Relaxed crystal structures

Sn3Se4 (R-3m), relaxed in optB86b-vdW:
{"group": "R-3m", "cell": {"a": 4.099, "c": 38.074}, "sites": [["Sn", "3a", 0, 0, 0], ["Sn", "6c", 0, 0, 0.4283], ["Se", "6c", 0, 0, 0.1334], ["Se", "6c", 0, 0, 0.2894]]}

InSn2Se4 (R-3m), relaxed in optB86b-vdW:
{"group": "R-3m", "cell": {"a": 4.029, "c": 39.184}, "sites": [["In", "3a", 0, 0, 0], ["Sn", "6c", 0, 0, 0.4278], ["Se", "6c", 0, 0, 0.1326], ["Se", "6c", 0, 0, 0.2934]]}

Cu4Se3 (R-3m), relaxed in optB86b-vdW:
{"group": "R-3m", "cell": {"a": 3.884, "c": 30.097}, "sites": [["Se", "3a", 0, 0, 0], ["Cu", "6c", 0, 0, 0.2953], ["Cu", "6c", 0, 0, 0.0883], ["Se", "6c", 0, 0, 0.2168]]}

Cu3Se4 (R-3m), relaxed in optB86b-vdW:
{"group": "R-3m", "cell": {"a": 3.834, "c": 33.748}, "sites": [["Cu", "3a", 0, 0, 0], ["Cu", "6c", 0, 0, 0.2271], ["Se", "6c", 0, 0, 0.2958], ["Se", "6c", 0, 0, 0.4636]]}

SnTa2Se4 (R-3m), relaxed in optB86b-vdW:
{"group": "R-3m", "cell": {"a": 3.433, "c": 46.605}, "sites": [["Sn", "3a", 0, 0, 0], ["Ta", "6c", 0, 0, 0.4325], ["Se", "6c", 0, 0, 0.063], ["Se", "6c", 0, 0, 0.1351]]}

Pt2IrSe4 (R-3m), relaxed in optB86b-vdW:
{"group": "R-3m", "cell": {"a": 3.735, "c": 34.46}, "sites": [["Ir", "3a", 0, 0, 0], ["Pt", "6c", 0, 0, 0.1433], ["Se", "6c", 0, 0, 0.2962], ["Se", "6c", 0, 0, 0.4425]]}

Pd2RhSe4 (R-3m), relaxed in rev-vdW-DF2:
{"group": "R-3m", "cell": {"a": 3.721, "c": 33.982}, "sites": [["Rh", "3a", 0, 0, 0], ["Pd", "6c", 0, 0, 0.1433], ["Se", "6c", 0, 0, 0.2956], ["Se", "6c", 0, 0, 0.4418]]}

Ge3Se4 (R-3m), relaxed in optB86b-vdW:
{"group": "R-3m", "cell": {"a": 3.815, "c": 37.161}, "sites": [["Ge", "3a", 0, 0, 0], ["Ge", "6c", 0, 0, 0.4256], ["Se", "6c", 0, 0, 0.1296], ["Se", "6c", 0, 0, 0.2912]]}

Ge3Se4 (R-3m), relaxed in r2SCAN+D3:
{"group": "R-3m", "cell": {"a": 3.781, "c": 37.364}, "sites": [["Ge", "3a", 0, 0, 0], ["Ge", "6c", 0, 0, 0.424], ["Se", "6c", 0, 0, 0.127], ["Se", "6c", 0, 0, 0.2923]]}
